Relaxed structures: amorphous Sn51Si29W20 oxide

A learned potential made each cell by melting and quenching, and DFT then relaxed it at 0 K.

A cell of the glass, with its volume free (O68Si9Sn16W6), relaxed in r2SCAN+rVV10:
99
Lattice="11.2782 0 0 0 11.2782 0 0 0 11.2782" pbc="T T T"
O 0.519 7.99 0.156
O 2.962 8.244 0.231
Si 6.766 3.817 0.644
Sn 8.594 8.215 0.633
W 3.992 9.923 0.65
Sn 7.235 0.563 0.728
O 9.686 6.47 0.817
O 2.032 2.99 0.85
O 9.048 1.426 0.966
O 6.388 2.274 0.982
O 8.129 10.161 1.148
O 5.326 11.009 1.15
O 10.532 3.767 1.335
Sn 3.268 6.854 1.717
O 1.446 5.773 1.782
O 10.128 8.888 1.946
Si 9.781 2.398 1.988
O 6.75 4.776 1.959
Sn 11.262 7.221 2.023
O 2.811 10.342 2.078
O 4.587 8.383 2.169
Sn 1.124 3.783 2.383
O 4.176 5.301 2.354
O 7.694 7.877 2.382
O 11.245 1.781 2.519
O 1.899 7.962 2.88
Si 5.617 5.131 3.061
O 8.807 2.89 3.196
Si 2.165 9.514 3.324
Sn 8.733 9.714 3.258
Sn 6.082 8.321 3.547
O 10.676 6.285 3.615
O 2.494 3.339 3.695
O 0.708 10.035 3.702
O 6.828 10.13 3.681
O 9.428 0.158 3.995
O 5.473 3.837 4.02
O 5.948 6.415 3.97
Sn 0.035 0.532 4.08
O 11.227 3.702 4.423
O 3.118 9.575 4.651
Sn 9.261 3.628 4.95
O 9.078 8.633 4.883
O 1.408 1.137 5.292
Sn 9.952 6.974 5.289
Sn 1.61 3.109 5.43
O 5.474 8.679 5.549
Si 5.724 3.583 5.557
O 7.24 2.922 5.703
O 8.901 5.368 5.731
O 2.703 4.785 5.968
O 0.601 6.727 6.098
O 4.629 11.248 6.129
O 4.592 2.575 6.173
W 4.045 9.525 6.259
O 5.71 4.948 6.429
O 3.38 7.572 6.475
O 9.586 2.505 6.631
W 2.188 6.297 6.753
Si 4.67 1.27 7.157
O 0.696 3.2 7.234
O 9.789 7.68 7.272
O 2.671 9.881 7.483
Sn 7.75 2.31 7.615
O 0.246 0.464 7.679
O 7.234 6.64 7.833
O 6.132 1.233 7.856
Si 6.327 5.268 7.886
O 3.419 1.171 8.133
O 5.151 9.513 8.115
W 10.868 2.037 8.222
O 7.814 9.235 8.262
O 7.229 4.035 8.406
O 2.22 5.892 8.475
W 8.668 7.513 8.611
O 9.148 1.474 8.763
O 5.078 5.623 8.858
Sn 2.003 11.215 8.868
O 0.911 8.086 8.985
O 9.326 6.039 9.409
W 6.377 9.515 9.418
O 1.125 1.675 9.511
O 3.346 3.704 9.542
O 10.74 3.36 9.649
O 9.731 8.671 10.037
Si 4.364 4.824 10.09
Si 0.074 8.927 10.117
O 0.581 10.428 10.078
O 6.829 11.118 10.078
Sn 1.852 6.882 10.247
Sn 1.559 3.438 10.324
O 7.384 7.938 10.265
O 0.669 5.28 10.566
O 3.25 10.801 10.565
O 5.288 8.988 10.818
Sn 9.909 4.821 10.921
O 5.54 4.304 11.003
O 3.458 5.889 10.979
O 8.165 3.969 11.156
